Relaxed structures from a DFT study of these cases:
- a Ga vacancy with added H near the interface of amorphous SiO2 on amorphous InGaZnO4 (model 2)
- a Ga vacancy near the interface of amorphous SiO2 on amorphous InGaZnO4 (model 2)

They can include metastable forms and reference structures, such as a clean host or a free molecule. Learned potentials proposed many of the starting structures, and made any amorphous part.

A periodic cell (Ga19In20O150Si35Zn20, net moment 1 μB), relaxed in r2SCAN:
244
Lattice="11 0 0 0 11 0 0 0 26.7144" pbc="T T T"
O 6.977 1.444 0.146
In 8.383 5.776 0.107
In 10.975 9.024 0.078
O 3.49 9.062 0.127
Zn 9.016 1.149 0.237
Zn 10.71 3.507 0.642
O 7.229 3.949 0.554
O 6.692 6.91 0.751
O 6.775 9.482 0.934
Zn 5.883 0.181 0.986
O 9.73 10.536 1.015
Ga 2.522 10.521 1.101
Zn 2.645 7.566 1.238
O 9.712 7.799 1.31
O 3.928 6.25 1.713
O 4.212 0.033 1.789
O 9.509 2.397 1.794
Zn 2.345 2.551 1.756
O 1.439 9.165 1.822
O 0.993 4.062 2.058
O 9.047 5.319 2.116
O 1.607 0.848 2.161
In 8.469 9.219 2.29
Zn 10.673 6.546 2.381
Zn 10.534 0.725 2.461
In 7.864 3.42 2.601
In 5.698 6.655 2.6
O 3.536 3.341 2.978
O 1.454 6.828 2.967
In 2.806 5.243 3.217
O 6.556 1.984 3.354
O 7.435 7.633 3.48
Ga 4.521 10.268 3.462
O 8.886 10.816 3.562
O 6.707 5.057 3.659
Ga 1.596 8.583 3.654
In 0.027 3.607 3.843
O 3.499 8.766 3.769
O 6.304 10.17 3.822
Ga 8.45 5.964 3.856
Zn 4.785 2.395 4.066
Zn 1.872 0.811 4.268
O 0.12 1.625 4.252
Ga 7.309 0.665 4.443
O 9.097 4.044 4.425
O 4.395 6.264 4.436
O 10.025 6.721 4.441
O 3.808 0.627 4.479
O 0.849 10.003 4.611
O 1.511 4.619 5.126
Zn 6.811 8.662 5.149
Zn 10.035 0.123 5.179
Ga 5.676 5.145 5.343
Ga 3.67 7.717 5.492
O 1.737 7.781 5.574
O 8.562 1.327 5.687
O 4.511 3.647 5.661
In 0.185 6.311 6.138
O 6.589 6.731 6.142
O 4.979 8.993 6.094
O 8.206 9.587 6.141
O 6.079 1.048 6.2
Ga 2.718 3.59 6.213
O 2.354 1.769 6.293
O 6.973 4.215 6.42
In 4.242 0.113 6.515
In 8.972 3.216 6.458
Ga 1.003 9.468 6.455
O 10.941 10.972 6.949
O 3.907 6.636 7.046
O 9.491 5.267 7.114
O 2.599 9.944 7.24
Zn 7.698 0.384 7.305
Zn 5.99 2.748 7.301
Ga 7.689 5.773 7.314
O 10.854 2.956 7.419
Ga 0.912 1.444 7.45
O 10.778 8.331 7.459
Zn 5.503 7.683 7.554
Ga 8.952 8.829 7.598
O 2.675 4.124 7.97
O 7.873 2.266 8.162
O 0.992 6.122 8.156
Ga 2.877 5.964 8.382
O 8.144 7.363 8.355
O 4.752 0.232 8.589
Zn 0.093 4.408 8.713
O 8.2 10.079 8.82
O 1.73 1.369 9.124
O 5.157 3.065 9.088
O 7.094 5.226 9.056
In 3.452 9.683 9.1
Ga 0.591 7.785 9.219
O 5.203 8.314 9.333
Zn 2.995 2.963 9.468
O 2.523 7.732 9.54
Ga 8.554 2.693 9.805
O 4.112 5.67 9.806
Ga 8.662 6.119 9.8
Ga 5.627 4.628 9.974
Zn 9.71 10.537 10.006
O 9.892 1.448 10.056
O 0.381 9.518 10.082
O 9.371 4.367 10.159
O 10.302 6.982 10.232
In 5.383 1.298 10.285
Ga 0.59 1.985 10.445
O 0.951 3.789 10.446
In 6.949 8.938 10.39
Ga 4.114 7.278 10.731
O 3.548 2.025 11.105
O 7.313 2.143 11.093
O 3.381 10.072 11.103
O 7.88 7.102 11.162
O 6.033 10.629 11.362
O 8.675 9.733 11.544
Zn 10.772 4.753 11.711
In 1.457 10.191 11.736
O 5.861 4.781 11.807
O 5.448 7.961 11.939
O 0.842 1.15 12.056
In 9.678 7.959 12.173
O 3.131 6.654 12.289
In 7.588 0.373 12.531
Zn 6.962 3.413 12.653
O 10.75 6.298 12.818
In 6.808 6.413 12.818
O 2.799 3.762 12.872
O 2.836 7.969 12.931
In 4.431 9.622 12.89
O 0.335 9.066 13.261
O 6.277 1.883 13.527
In 1.288 2.524 13.504
O 10.445 3.581 13.478
O 8.117 4.749 13.518
Zn 1.211 6.994 13.664
O 2.503 10.41 13.735
O 9.086 0.693 13.809
O 8.262 7.61 13.833
In 3.672 5.185 13.902
O 5.738 10.52 14.21
O 5.409 6.253 14.417
Si 9.29 4.136 14.5
Si 1.193 9.829 14.476
Si 5.701 1.042 14.79
Si 9.638 0.006 15.133
O 0.27 10.997 15.072
O 4.21 1.527 15.194
O 2.327 6.34 15.174
O 9.03 9.533 15.349
O 1.789 2.686 15.422
O 8.459 3.036 15.367
Si 8.258 8.143 15.362
O 4.118 8.222 15.65
O 1.497 8.755 15.642
O 9.936 5.063 15.701
Si 5.405 7.239 15.737
O 6.693 8.171 15.81
Si 3.24 2.518 16.017
O 6.675 1.242 16.078
O 4.05 4.004 16.066
Si 2.631 7.681 16.06
O 9.274 0.813 16.478
Si 8.105 1.913 16.468
O 8.971 7.268 16.5
O 5.225 6.226 16.979
Si 9.474 5.849 17.053
Si 4.741 4.735 17.378
O 3.063 2.01 17.526
O 2.604 7.524 17.648
O 5.989 3.884 17.887
O 8.289 5.108 17.873
O 8.11 2.487 17.978
O 10.628 6.152 18.152
O 0.73 0.781 18.349
Si 7.482 3.864 18.514
O 3.678 4.822 18.576
Si 1.996 1.783 18.698
O 1.369 3.175 19.231
Si 2.623 7.907 19.218
O 9.888 9.765 19.242
Si 10.866 0.054 19.527
O 3.053 9.437 19.488
Si 10.899 6.543 19.712
O 2.927 1.084 19.831
O 1.166 7.537 19.786
O 3.683 7.002 20.012
O 7.459 3.887 20.131
Si 3.838 5.405 20.088
O 9.938 1.133 20.327
O 9.719 7.418 20.423
O 0.167 5.15 20.517
Si 2.597 10.643 20.479
Si 1.282 3.97 20.638
Si 9.317 8.981 20.592
O 0.998 10.539 20.582
O 5.299 5.183 20.664
O 2.704 4.681 20.973
O 7.725 9.038 20.96
Si 6.531 4.429 21.354
Si 9.413 0.586 21.769
O 1.019 2.854 21.78
O 9.854 9.977 21.817
O 7.791 0.532 21.868
O 3.227 10.609 21.94
O 5.899 3.227 22.237
Si 7.254 10.011 22.204
O 7.325 5.473 22.268
O 5.66 9.882 22.291
O 10.049 1.518 22.92
Si 4.421 10.628 23.005
Si 0.471 2.263 23.174
O 4.934 1.095 23.435
O 9.596 4.979 23.424
O 8.803 7.403 23.382
Si 8.242 5.88 23.535
Si 5.336 2.64 23.617
O 7.848 9.739 23.698
O 1.379 1.215 24.035
O 3.966 3.361 24.178
O 0.466 3.48 24.223
O 0.919 6.004 24.296
O 3.868 9.891 24.323
Si 8.859 8.67 24.391
Si 10.761 4.886 24.514
O 6.482 2.86 24.756
O 3.204 7.343 24.809
O 7.537 5.652 24.943
O 10.299 9.168 24.852
Si 2.043 6.37 25.401
Si 3.98 8.665 25.36
O 5.565 8.343 25.465
Si 1.194 1.273 25.661
Si 3.461 3.517 25.709
O 8.14 8.208 25.802
O 2.75 4.954 25.91
O 10.219 4.896 26.066
O 10.775 1.839 26.204
O 2.375 2.362 26.254
O 1.509 10.811 26.269
Si 6.368 2.912 26.377
O 1.289 7.141 26.607
Si 6.72 8.261 26.563
O 4.758 3.17 26.665

A periodic cell (Ga19In20O150Si35Zn20, charge +1), relaxed in r2SCAN:
244
Lattice="11 0 0 0 11 0 0 0 26.7144" pbc="T T T"
In 8.452 5.822 0.109
O 3.503 9.026 0.065
Zn 9.02 1.121 0.209
O 6.994 1.481 0.189
Zn 10.729 3.475 0.581
O 7.204 4.001 0.619
O 6.716 6.929 0.724
Zn 5.863 0.177 0.912
O 6.757 9.485 0.88
O 9.743 10.482 0.939
Ga 2.535 10.467 1.037
Zn 2.682 7.515 1.159
O 9.719 7.715 1.183
Zn 2.378 2.49 1.679
O 3.952 6.19 1.656
O 1.45 9.108 1.748
O 4.211 0.006 1.761
O 9.554 2.369 1.8
O 1.039 4.018 1.986
O 1.62 0.79 2.12
O 9.101 5.293 2.102
In 8.481 9.146 2.17
Zn 10.714 6.522 2.307
Zn 10.578 0.653 2.379
In 5.73 6.593 2.549
In 7.887 3.403 2.583
O 1.482 6.776 2.932
O 3.495 3.248 3.002
In 2.829 5.181 3.133
O 6.57 1.961 3.345
O 7.459 7.612 3.43
Ga 4.536 10.241 3.435
O 8.92 10.732 3.461
Ga 1.644 8.543 3.56
In 0.042 3.522 3.731
O 6.757 5.04 3.674
O 3.537 8.717 3.701
Ga 8.486 5.96 3.815
O 6.315 10.121 3.809
Zn 4.798 2.344 4.054
Zn 1.917 0.764 4.191
O 0.161 1.563 4.241
Ga 7.375 0.584 4.289
O 9.146 4.015 4.373
O 4.449 6.219 4.371
O 10.046 6.763 4.373
O 3.834 0.571 4.506
O 0.864 9.937 4.523
Zn 10.039 0.049 5.077
O 1.515 4.583 5.069
Zn 6.856 8.613 5.117
Ga 5.712 5.158 5.373
Ga 3.718 7.642 5.424
O 1.808 7.744 5.528
O 8.541 1.264 5.568
O 4.559 3.621 5.64
In 0.261 6.295 5.994
Ga 2.753 3.589 6.138
O 4.971 8.937 6.051
O 8.255 9.526 6.119
O 6.686 6.722 6.176
O 6.081 0.911 6.338
O 2.361 1.777 6.29
In 8.95 3.161 6.338
Ga 1.02 9.4 6.344
O 7.03 4.222 6.446
In 4.263 0.011 6.566
O 4.026 6.452 6.939
O 10.903 10.881 6.858
O 9.614 5.217 6.982
Zn 7.792 0.287 7.24
Zn 6.05 2.671 7.189
O 2.535 10 7.177
Ga 0.856 1.371 7.283
Ga 7.836 5.755 7.321
O 10.762 2.808 7.363
O 10.874 8.288 7.441
Zn 5.488 7.67 7.517
Ga 9.069 8.803 7.558
O 2.561 4.059 7.939
O 7.975 2.14 8.059
O 1.083 6.095 8.071
Zn 0.268 4.386 8.235
Ga 3.005 5.944 8.366
O 8.339 7.309 8.358
O 4.183 0.666 8.717
O 8.381 10.01 8.807
O 5.273 3.156 8.871
Zn 3.261 2.578 8.982
O 1.508 1.319 9.097
O 7.494 5.099 9.144
Ga 0.711 7.707 9.164
O 2.606 7.78 9.216
O 5.419 8.335 9.245
In 2.641 10.295 9.197
Ga 8.493 2.569 9.726
O 4.227 5.625 9.816
O 9.689 4.138 9.913
Ga 5.91 4.535 9.949
Ga 8.852 6.256 9.859
O 0.619 9.608 10.04
Zn 9.772 10.397 10.119
O 9.704 1.327 10.35
O 10.503 6.96 10.347
In 5.35 1.52 10.377
O 0.079 3.81 10.434
In 7.045 8.96 10.36
Ga 0.43 1.855 10.487
Ga 4.103 7.889 10.532
O 7.078 2.872 10.843
O 6.469 10.94 10.94
O 3.662 2.661 10.962
O 3.391 9.697 11.056
O 7.993 7.013 11.29
O 8.744 9.587 11.618
In 3.557 4.634 11.708
O 3.13 6.8 11.792
O 5.696 4.867 11.881
O 5.541 8.202 11.896
O 1.067 1.141 12.041
In 1.55 9.987 11.966
Zn 10.981 4.849 12.135
In 9.693 7.907 12.508
Zn 6.94 3.483 12.736
In 7.456 10.997 12.726
O 1.819 4.364 12.773
In 6.694 6.55 12.881
O 2.644 7.634 12.896
O 10.799 6.35 13.193
O 6.286 1.821 13.367
O 0.224 9.196 13.388
In 4.307 8.962 13.504
In 1.047 2.466 13.626
O 10.206 3.49 13.57
O 7.991 4.857 13.63
O 8.984 0.51 13.895
O 2.508 10.212 13.897
Zn 1.508 6.181 14.03
O 8.137 7.764 14.006
O 5.677 10.51 14.037
O 5.278 7.014 14.299
Si 9.131 4.171 14.616
Si 5.618 1.048 14.651
Si 1.111 9.808 14.654
O 4.138 1.583 14.985
O 0.257 0.116 15.122
O 1.919 3.014 15.28
Si 9.612 10.977 15.261
O 8.251 3.099 15.46
Si 8.178 8.198 15.581
O 9.173 9.465 15.636
O 2.31 6.385 15.68
O 9.913 5.044 15.763
Si 5.335 7.52 15.833
O 3.985 8.483 15.822
Si 3.306 2.617 15.946
O 1.36 8.843 15.899
O 6.564 1.185 15.965
O 6.637 8.454 16.06
O 4.261 3.913 16.18
Si 2.53 7.8 16.349
O 9.181 0.883 16.511
Si 7.932 1.897 16.494
O 8.713 7.109 16.626
O 5.2 6.331 16.884
Si 9.517 5.821 17.154
O 2.946 1.891 17.331
Si 4.779 4.85 17.387
O 2.695 7.819 17.929
O 7.83 2.373 18.024
O 6.093 4.216 18.024
O 8.604 4.894 18.101
O 10.715 6.33 18.126
O 0.709 0.719 18.326
Si 1.98 1.736 18.594
Si 7.52 3.831 18.634
O 3.682 4.941 18.561
O 1.361 3.132 19.137
O 9.965 9.72 19.267
Si 2.676 7.96 19.525
Si 10.876 0.055 19.556
O 2.97 1.09 19.702
Si 10.928 6.565 19.737
O 1.195 7.531 19.995
O 3.138 9.435 19.953
Si 3.835 5.363 20.125
O 7.498 3.784 20.247
O 3.72 6.963 20.223
O 9.874 1.116 20.285
O 0.142 5.102 20.429
O 9.704 7.394 20.437
Si 1.252 3.916 20.554
Si 9.312 8.961 20.591
Si 2.62 10.807 20.614
O 5.266 5.017 20.711
O 1.015 10.705 20.677
O 2.668 4.602 20.932
O 7.705 9.039 20.909
Si 6.516 4.325 21.418
Si 9.366 0.581 21.738
O 0.966 2.801 21.702
O 7.746 0.53 21.829
O 9.824 9.975 21.811
O 3.259 0.076 22.054
Si 7.199 10.011 22.14
O 5.596 9.925 22.211
O 5.931 3.088 22.288
O 7.24 5.414 22.342
O 10.006 1.507 22.892
Si 0.442 2.232 23.112
Si 4.449 10.692 23.052
O 8.76 7.388 23.339
O 9.569 4.966 23.403
Si 8.216 5.865 23.543
O 7.783 9.72 23.637
O 5.122 1 23.73
Si 5.408 2.586 23.707
O 1.344 1.186 23.991
O 3.996 3.286 24.185
O 0.454 3.449 24.165
O 0.914 5.969 24.247
O 3.808 9.801 24.228
Si 8.825 8.675 24.319
Si 10.753 4.854 24.466
O 6.534 2.957 24.824
O 3.22 7.267 24.776
O 10.278 9.166 24.759
O 7.566 5.676 24.983
Si 3.976 8.611 25.29
Si 2.041 6.312 25.351
O 5.564 8.318 25.401
Si 1.181 1.232 25.61
Si 3.463 3.468 25.697
O 8.138 8.253 25.759
O 2.729 4.895 25.881
O 10.238 4.864 26.032
O 10.773 1.801 26.181
O 2.377 2.303 26.229
O 1.501 10.768 26.219
Si 6.372 2.953 26.432
Si 6.712 8.26 26.503
O 1.297 7.101 26.557
O 4.744 3.148 26.693
In 10.988 8.983 26.678

A periodic cell (Ga19In20O150Si35Zn20, charge +1), relaxed in r2SCAN:
244
Lattice="11 0 0 0 11 0 0 0 26.7144" pbc="T T T"
In 8.349 5.821 0.11
In 10.96 9.04 0.083
O 3.437 9.115 0.052
O 6.958 1.481 0.185
Zn 8.994 1.185 0.253
Zn 10.682 3.548 0.63
O 7.198 3.983 0.58
O 6.616 6.932 0.732
O 6.742 9.501 0.927
Zn 5.849 0.195 0.96
O 9.7 10.566 1.035
Ga 2.506 10.533 1.096
Zn 2.646 7.595 1.209
O 9.686 7.829 1.312
Zn 2.313 2.559 1.724
O 3.91 6.269 1.701
O 4.196 0.033 1.796
O 9.518 2.423 1.828
O 1.431 9.178 1.823
O 0.981 4.074 2.037
O 9.036 5.347 2.117
O 1.592 0.854 2.179
In 8.428 9.24 2.285
Zn 10.655 6.58 2.386
Zn 10.531 0.734 2.477
In 7.854 3.446 2.606
In 5.68 6.655 2.607
O 3.494 3.328 2.969
O 1.441 6.841 2.951
In 2.786 5.249 3.179
O 6.576 2.008 3.408
O 7.428 7.644 3.468
Ga 4.544 10.259 3.462
O 8.929 10.827 3.578
O 6.716 5.07 3.675
Ga 1.611 8.584 3.652
O 3.514 8.757 3.732
In 0.003 3.597 3.804
O 6.344 10.198 3.799
Ga 8.45 5.984 3.87
Zn 4.778 2.404 4.03
Zn 1.898 0.817 4.268
O 0.143 1.624 4.282
O 9.092 4.049 4.43
O 4.399 6.243 4.433
O 10.026 6.735 4.45
O 3.832 0.619 4.503
Ga 7.326 0.68 4.474
O 0.881 10.006 4.64
O 1.49 4.634 5.077
Zn 6.861 8.661 5.139
Zn 10.068 0.07 5.19
Ga 5.691 5.126 5.359
Ga 3.694 7.694 5.478
O 4.522 3.638 5.598
O 1.768 7.773 5.559
O 8.616 1.311 5.708
O 5.016 8.988 5.986
Ga 2.725 3.642 6.119
In 0.205 6.311 6.141
O 6.634 6.711 6.145
O 8.288 9.55 6.126
O 6.153 0.978 6.294
O 2.374 1.81 6.348
In 4.305 0.02 6.5
In 8.985 3.242 6.458
O 6.962 4.183 6.479
Ga 1.079 9.447 6.483
O 10.978 10.953 6.956
O 9.496 5.283 7.107
O 3.961 6.671 7.063
Zn 7.82 0.36 7.337
O 2.675 9.883 7.285
Ga 0.878 1.467 7.439
Zn 6.102 2.682 7.418
O 10.849 2.978 7.426
Ga 7.696 5.771 7.358
Zn 5.554 7.718 7.527
O 10.846 8.306 7.47
Ga 9.029 8.812 7.603
O 2.825 4.113 7.89
O 1.066 6.086 8.145
O 7.951 2.25 8.206
Ga 2.963 5.947 8.414
O 8.212 7.371 8.408
O 4.417 0.6 8.577
Zn 3.334 2.409 8.669
Zn 0.126 4.42 8.719
O 8.375 10.109 8.812
O 5.465 8.8 9.039
O 1.707 1.435 9.12
O 7.076 5.255 9.084
O 5.199 3.005 9.245
Ga 0.651 7.769 9.234
In 3.536 9.634 9.182
O 2.546 7.724 9.567
O 4.18 5.809 9.845
Ga 8.674 6.123 9.848
Ga 8.601 2.697 9.865
Ga 5.6 4.671 10.03
Zn 9.864 10.579 10.007
O 9.382 4.386 10.144
O 0.495 9.532 10.053
O 9.975 1.503 10.211
O 10.397 6.918 10.291
In 7.06 8.915 10.335
In 5.305 1.162 10.425
Ga 0.697 2.115 10.503
O 0.963 3.91 10.482
O 3.583 10.639 11.044
O 7.353 2.111 11.147
O 7.933 7.143 11.215
Ga 3.665 6.982 11.251
O 6.179 10.567 11.413
O 8.793 9.752 11.539
O 4.062 2.808 11.625
Zn 10.946 5.056 11.584
In 1.621 10.141 11.707
O 5.996 4.751 11.816
O 5.308 7.819 11.903
O 1.087 1.182 12.034
O 2.842 5.676 12.341
In 9.728 7.986 12.282
O 2.716 8.311 12.286
In 7.783 0.404 12.475
Zn 7.011 3.385 12.72
In 6.763 6.434 12.832
In 4.455 9.609 12.791
O 4.141 2.832 12.889
O 10.825 6.355 12.921
Zn 1.578 6.961 13.262
O 0.305 9.239 13.269
O 6.452 1.767 13.627
O 8.075 4.776 13.625
O 10.358 3.514 13.729
O 9.326 0.729 13.805
In 0.587 1.935 13.844
O 2.549 10.505 13.8
O 8.25 7.632 13.866
In 3.573 4.924 14.052
O 5.718 10.408 14.223
O 5.343 6.181 14.42
Si 1.256 9.835 14.465
O 2.295 2.986 14.573
Si 9.184 4.154 14.65
Si 5.792 0.891 14.844
O 0.353 0.081 15.127
O 2.303 6.335 15.112
Si 9.67 10.993 15.193
O 4.344 1.427 15.361
Si 8.212 8.145 15.398
O 8.992 9.564 15.378
O 8.307 3.058 15.489
O 4.068 8.177 15.648
O 1.484 8.771 15.642
Si 5.354 7.191 15.714
Si 3.263 2.512 15.791
O 9.856 5.063 15.832
O 6.639 8.139 15.802
Si 2.572 7.639 16.042
O 6.771 1.028 16.143
O 4.091 3.955 16.055
O 9.358 0.88 16.486
Si 8.091 1.876 16.556
O 8.914 7.305 16.57
O 2.39 2.089 17.047
O 5.211 6.191 16.985
Si 9.405 5.888 17.153
Si 4.765 4.701 17.39
O 2.512 7.468 17.633
O 5.993 3.823 17.893
O 8.24 5.114 17.972
O 8.102 2.44 18.065
O 10.571 6.19 18.229
O 0.49 0.77 18.288
Si 1.762 1.776 18.498
O 3.663 4.726 18.549
Si 7.469 3.832 18.577
O 1.264 3.143 19.194
Si 2.586 7.865 19.201
O 9.841 9.724 19.304
O 2.895 1.031 19.393
O 3.038 9.391 19.46
Si 10.775 0.045 19.555
Si 10.876 6.538 19.789
O 1.151 7.524 19.841
O 3.657 6.936 19.953
Si 3.805 5.343 20.059
O 7.429 3.841 20.188
Si 2.61 10.708 20.306
O 9.863 1.12 20.365
O 9.713 7.4 20.534
O 1.017 10.627 20.524
Si 1.234 3.92 20.62
O 0.139 5.12 20.55
O 5.262 5.13 20.649
Si 9.295 8.96 20.673
O 2.67 4.609 20.928
O 7.705 9.018 21.021
Si 6.486 4.407 21.387
O 3.305 10.872 21.738
Si 9.368 0.582 21.819
O 0.992 2.796 21.759
O 7.748 0.52 21.91
O 9.853 9.984 21.864
Si 7.202 10.003 22.237
O 5.854 3.205 22.267
O 7.26 5.475 22.29
O 5.609 9.879 22.274
Si 4.367 10.669 22.93
O 10.007 1.528 22.954
Si 0.44 2.262 23.175
O 9.553 4.987 23.418
O 8.762 7.406 23.399
O 4.925 1.07 23.512
Si 8.197 5.882 23.545
Si 5.306 2.626 23.655
O 7.791 9.738 23.732
O 1.347 1.223 24.048
O 3.932 3.349 24.197
O 0.446 3.501 24.197
O 3.72 9.84 24.155
O 0.883 6.021 24.292
Si 8.812 8.671 24.411
Si 10.726 4.9 24.5
O 6.453 2.875 24.786
O 3.192 7.324 24.804
O 10.247 9.183 24.874
O 7.497 5.65 24.954
Si 3.923 8.698 25.284
Si 2.013 6.377 25.396
O 5.524 8.447 25.428
Si 1.15 1.291 25.669
Si 3.428 3.526 25.723
O 8.094 8.196 25.817
O 2.704 4.956 25.917
O 10.181 4.917 26.053
O 10.734 1.872 26.203
O 2.342 2.366 26.27
O 1.446 10.833 26.292
Si 6.338 2.943 26.403
Si 6.656 8.286 26.547
O 1.269 7.163 26.601
O 4.724 3.189 26.687

A periodic cell (Ga19In20O150Si35Zn20, charge +1), relaxed in r2SCAN:
244
Lattice="11 0 0 0 11 0 0 0 26.7144" pbc="T T T"
In 0.01 9.039 0.024
In 8.447 5.823 0.103
O 3.539 9.063 0.129
Zn 9.055 1.173 0.235
O 7.02 1.497 0.175
Zn 10.758 3.53 0.593
O 7.254 4.005 0.599
O 6.747 6.942 0.751
Zn 5.904 0.203 0.935
O 6.799 9.509 0.918
O 9.771 10.548 0.99
Ga 2.564 10.522 1.073
Zn 2.687 7.559 1.2
O 9.751 7.799 1.26
Zn 2.397 2.547 1.691
O 3.976 6.245 1.683
O 4.25 0.054 1.783
O 9.585 2.429 1.818
O 1.473 9.17 1.787
O 1.059 4.072 1.998
O 9.114 5.337 2.112
O 1.657 0.848 2.152
In 8.511 9.216 2.242
Zn 10.725 6.568 2.348
Zn 10.608 0.716 2.42
In 7.912 3.445 2.604
In 5.745 6.656 2.578
O 1.504 6.83 2.937
O 3.532 3.311 2.99
In 2.846 5.235 3.163
O 6.607 2.004 3.376
O 7.479 7.655 3.461
Ga 4.564 10.287 3.453
O 8.926 10.822 3.514
Ga 1.65 8.584 3.602
In 0.054 3.576 3.739
O 6.77 5.084 3.666
Ga 8.507 6 3.835
O 3.545 8.78 3.762
O 6.337 10.177 3.858
Zn 4.825 2.396 4.041
Zn 1.942 0.817 4.242
O 0.183 1.619 4.26
Ga 7.386 0.653 4.387
O 9.171 4.072 4.414
O 4.446 6.27 4.404
O 10.071 6.774 4.421
O 3.873 0.627 4.52
O 0.876 9.987 4.555
Zn 10.063 0.112 5.117
O 1.529 4.626 5.076
Zn 6.867 8.652 5.152
Ga 5.724 5.182 5.349
Ga 3.715 7.696 5.466
O 8.6 1.367 5.639
O 4.578 3.655 5.622
O 1.793 7.758 5.559
Ga 2.764 3.615 6.121
In 0.238 6.277 6.086
O 5.006 8.974 6.106
O 8.294 9.586 6.096
O 6.628 6.782 6.173
O 6.146 0.978 6.343
O 2.37 1.804 6.287
In 9.04 3.272 6.426
O 7.045 4.27 6.416
Ga 1.033 9.444 6.37
In 4.326 0.027 6.548
O 10.932 10.945 6.903
O 3.991 6.543 6.998
O 9.542 5.318 7.091
O 2.591 9.997 7.15
Zn 6.13 2.742 7.203
Zn 7.868 0.431 7.28
Ga 0.877 1.446 7.336
Ga 7.758 5.843 7.315
O 10.862 8.314 7.437
O 10.882 2.968 7.462
Ga 9.058 8.847 7.545
Zn 5.456 7.726 7.601
O 2.744 4.067 7.909
O 8.06 2.306 8.163
O 1.017 6.066 8.174
Ga 2.902 5.927 8.311
O 8.235 7.431 8.398
O 4.352 0.52 8.708
Zn 0.159 4.391 8.762
O 8.39 10.151 8.761
Zn 3.339 2.486 8.887
O 5.346 3.116 8.937
O 1.707 1.207 9.051
O 7.204 5.273 9.068
Ga 0.653 7.758 9.164
O 2.559 7.871 9.227
In 2.778 10.175 9.189
O 5.363 8.275 9.399
Ga 8.705 2.761 9.812
Ga 5.652 4.715 9.812
O 4.018 5.717 9.868
Ga 8.741 6.177 9.853
O 0.628 9.666 9.939
Zn 9.863 10.623 9.968
O 10.054 1.538 10.213
O 9.542 4.446 10.178
In 7.133 9 10.217
In 5.454 1.424 10.343
O 10.312 7.194 10.286
Ga 0.826 1.981 10.483
O 1.139 3.793 10.48
Ga 3.954 7.679 10.584
O 3.68 2.427 10.893
O 7.418 2.227 11.072
O 7.829 7.112 11.206
O 3.295 9.541 11.22
O 6.172 10.662 11.181
In 3.183 4.341 11.529
O 8.806 9.749 11.468
O 2.312 6.403 11.648
O 5.635 4.679 11.681
Zn 0.019 4.56 11.934
In 1.381 10.042 11.865
O 1.096 1.084 12.078
O 5.033 7.754 12.145
In 9.658 7.919 12.266
In 7.682 0.416 12.398
Zn 6.841 3.43 12.619
O 0.181 6.326 12.761
In 6.614 6.381 12.771
O 1.595 6.754 12.833
O 1.896 3.943 13.096
O 0.132 9.109 13.274
In 4.299 9.321 13.266
O 6.261 1.814 13.425
O 8.048 4.764 13.386
O 10.263 3.513 13.572
O 9.187 0.725 13.72
In 0.832 2.14 13.802
O 8.252 7.537 13.816
O 2.404 10.11 13.825
O 5.642 10.504 14.185
O 5.496 5.987 14.406
Si 9.08 4.17 14.509
Si 1.034 9.617 14.557
Si 5.611 1.035 14.7
Zn 1.972 4.858 14.718
O 4.095 1.542 15.031
O 0.215 10.94 15.092
Si 9.542 10.998 15.102
O 3.899 7.964 15.263
Si 8.079 8.144 15.316
O 8.827 9.574 15.28
O 8.226 3.106 15.373
O 1.764 2.835 15.46
O 9.774 5.142 15.64
Si 5.288 7.061 15.554
O 6.479 8.169 15.614
O 1.311 8.56 15.704
O 6.54 1.244 16.022
Si 3.242 2.489 16.035
O 2.142 6.078 16.016
O 4.03 3.904 16.18
Si 2.533 7.595 16.195
O 9.172 0.888 16.383
Si 7.946 1.937 16.455
O 8.743 7.314 16.517
O 5.086 6.272 16.945
Si 9.37 5.925 17.036
O 2.999 1.793 17.448
Si 4.666 4.776 17.399
O 2.908 8.016 17.693
O 5.945 3.991 17.947
O 8.297 5.084 17.893
O 7.974 2.47 17.97
O 10.563 6.282 18.066
O 0.707 0.763 18.383
Si 7.435 3.884 18.539
O 3.624 4.877 18.614
Si 1.986 1.754 18.696
O 1.396 3.183 19.168
Si 2.718 8.031 19.295
O 9.913 9.78 19.279
Si 10.864 0.075 19.593
Si 10.923 6.607 19.628
O 1.206 7.584 19.634
O 3.135 9.495 19.805
O 2.928 1.147 19.86
Si 3.817 5.425 20.131
O 3.687 7.023 20.082
O 7.462 3.901 20.152
O 9.901 1.155 20.343
O 0.189 5.187 20.384
O 9.773 7.448 20.43
Si 1.271 3.987 20.578
Si 9.321 8.994 20.619
Si 2.603 10.767 20.631
O 5.272 5.157 20.708
O 1.001 10.638 20.68
O 2.676 4.683 20.995
O 7.722 9.042 20.964
Si 6.533 4.438 21.377
O 0.945 2.881 21.722
Si 9.383 0.61 21.789
O 9.836 10.002 21.843
O 7.762 0.546 21.871
O 3.221 10.898 22.091
Si 7.224 10.024 22.193
O 5.958 3.208 22.263
O 7.316 5.498 22.285
O 5.623 9.922 22.263
O 10.025 1.543 22.936
Si 0.456 2.289 23.141
Si 4.464 10.704 23.073
O 9.613 5.011 23.4
O 8.822 7.434 23.365
Si 8.259 5.912 23.53
O 5.097 1.091 23.603
Si 5.423 2.663 23.666
O 7.811 9.748 23.691
O 1.376 1.244 24.003
O 4.026 3.368 24.179
O 0.483 3.503 24.195
O 0.947 6.027 24.265
O 3.896 9.908 24.348
Si 8.865 8.708 24.365
Si 10.784 4.913 24.48
O 6.556 2.96 24.798
O 3.237 7.352 24.796
O 10.306 9.224 24.814
O 7.582 5.695 24.954
Si 2.071 6.38 25.372
Si 4.018 8.665 25.354
O 5.599 8.335 25.453
Si 1.221 1.287 25.627
Si 3.499 3.533 25.697
O 8.177 8.249 25.794
O 2.772 4.963 25.89
O 10.256 4.922 26.041
O 10.81 1.852 26.199
O 2.412 2.369 26.231
O 1.547 10.827 26.243
Si 6.406 2.969 26.41
Si 6.755 8.281 26.547
O 1.317 7.155 26.579
O 4.785 3.196 26.68
